Relaxed crystal structures

Ni5Al6O14 (P-1), relaxed in r2SCAN:
{"group": "P-1", "cell": {"a": 5.799, "b": 5.684, "c": 14.183, "alpha": 95.75, "beta": 95.8, "gamma": 90}, "sites": [["Ni", "1d", 0.5, 0, 0], ["Ni", "1e", 0.5, 0.5, 0], ["Al", "2i", 0.0163, 0.2666, 0.0664], ["Al", "2i", 0.2897, 0.7857, 0.1424], ["Al", "2i", 0.7809, 0.7857, 0.1424], ["Al", "2i", 0.5538, 0.3042, 0.216], ["Al", "2i", 0.0693, 0.0709, 0.2793], ["Al", "2i", 0.0693, 0.5686, 0.2793], ["Ni", "2i", 0.3667, 0.355, 0.4243], ["Ni", "2i", 0.3678, 0.8559, 0.4199], ["Ni", "2i", 0.8488, 0.3556, 0.4263], ["Ni", "2i", 0.843, 0.8556, 0.4196], ["O", "2i", 0.2459, 0.2478, 0.9913], ["O", "2i", 0.7498, 0.2478, 0.9912], ["O", "2i", 0.0343, 0.023, 0.1405], ["O", "2i", 0.0343, 0.5472, 0.1405], ["O", "2i", 0.5362, 0.0168, 0.145], ["O", "2i", 0.5362, 0.5558, 0.1449], ["O", "2i", 0.2944, 0.3187, 0.2751], ["O", "2i", 0.8419, 0.3189, 0.2761], ["O", "2i", 0.2796, 0.8177, 0.2712], ["O", "2i", 0.8548, 0.8179, 0.2716], ["O", "2i", 0.1005, 0.1034, 0.4127], ["O", "2i", 0.1005, 0.6029, 0.4129], ["O", "2i", 0.6145, 0.1095, 0.4358], ["O", "2i", 0.6139, 0.6076, 0.4333]]}

Ni5Al6O14 (P-1), relaxed in r2SCAN:
{"group": "P-1", "cell": {"a": 5.673, "b": 8.136, "c": 10.271, "alpha": 101.65, "beta": 97.9, "gamma": 89.31}, "sites": [["Al", "1d", 0.5, 0, 0], ["Al", "1c", 0, 0.5, 0], ["Ni", "2i", 0.2847, 0.7859, 0.1419], ["Ni", "2i", 0.784, 0.7856, 0.1391], ["Al", "2i", 0.5678, 0.0827, 0.2864], ["Al", "2i", 0.0709, 0.5626, 0.2848], ["Ni", "2i", 0.3601, 0.3618, 0.4322], ["Al", "2i", 0.0343, 0.164, 0.1438], ["Al", "2i", 0.5363, 0.4085, 0.1437], ["Ni", "2i", 0.8565, 0.3574, 0.4242], ["Ni", "2i", 0.353, 0.8544, 0.4204], ["Al", "2i", 0.8546, 0.8556, 0.4304], ["O", "2i", 0.3022, 0.0387, 0.1431], ["O", "2i", 0.769, 0.0405, 0.1417], ["O", "2i", 0.9994, 0.265, 1.0021], ["O", "2i", 0.0719, 0.3339, 0.2839], ["O", "2i", 0.2683, 0.533, 0.141], ["O", "2i", 0.7997, 0.531, 0.1405], ["O", "2i", 0.5017, 0.2349, 1.0022], ["O", "2i", 0.5708, 0.3085, 0.2847], ["O", "2i", 0.0563, 0.7955, 0.2888], ["O", "2i", 0.5891, 0.856, 0.2927], ["O", "2i", 0.3656, 0.1132, 0.4329], ["O", "2i", 0.8615, 0.095, 0.4345], ["O", "2i", 0.3347, 0.6044, 0.4229], ["O", "2i", 0.8684, 0.6209, 0.4248]]}
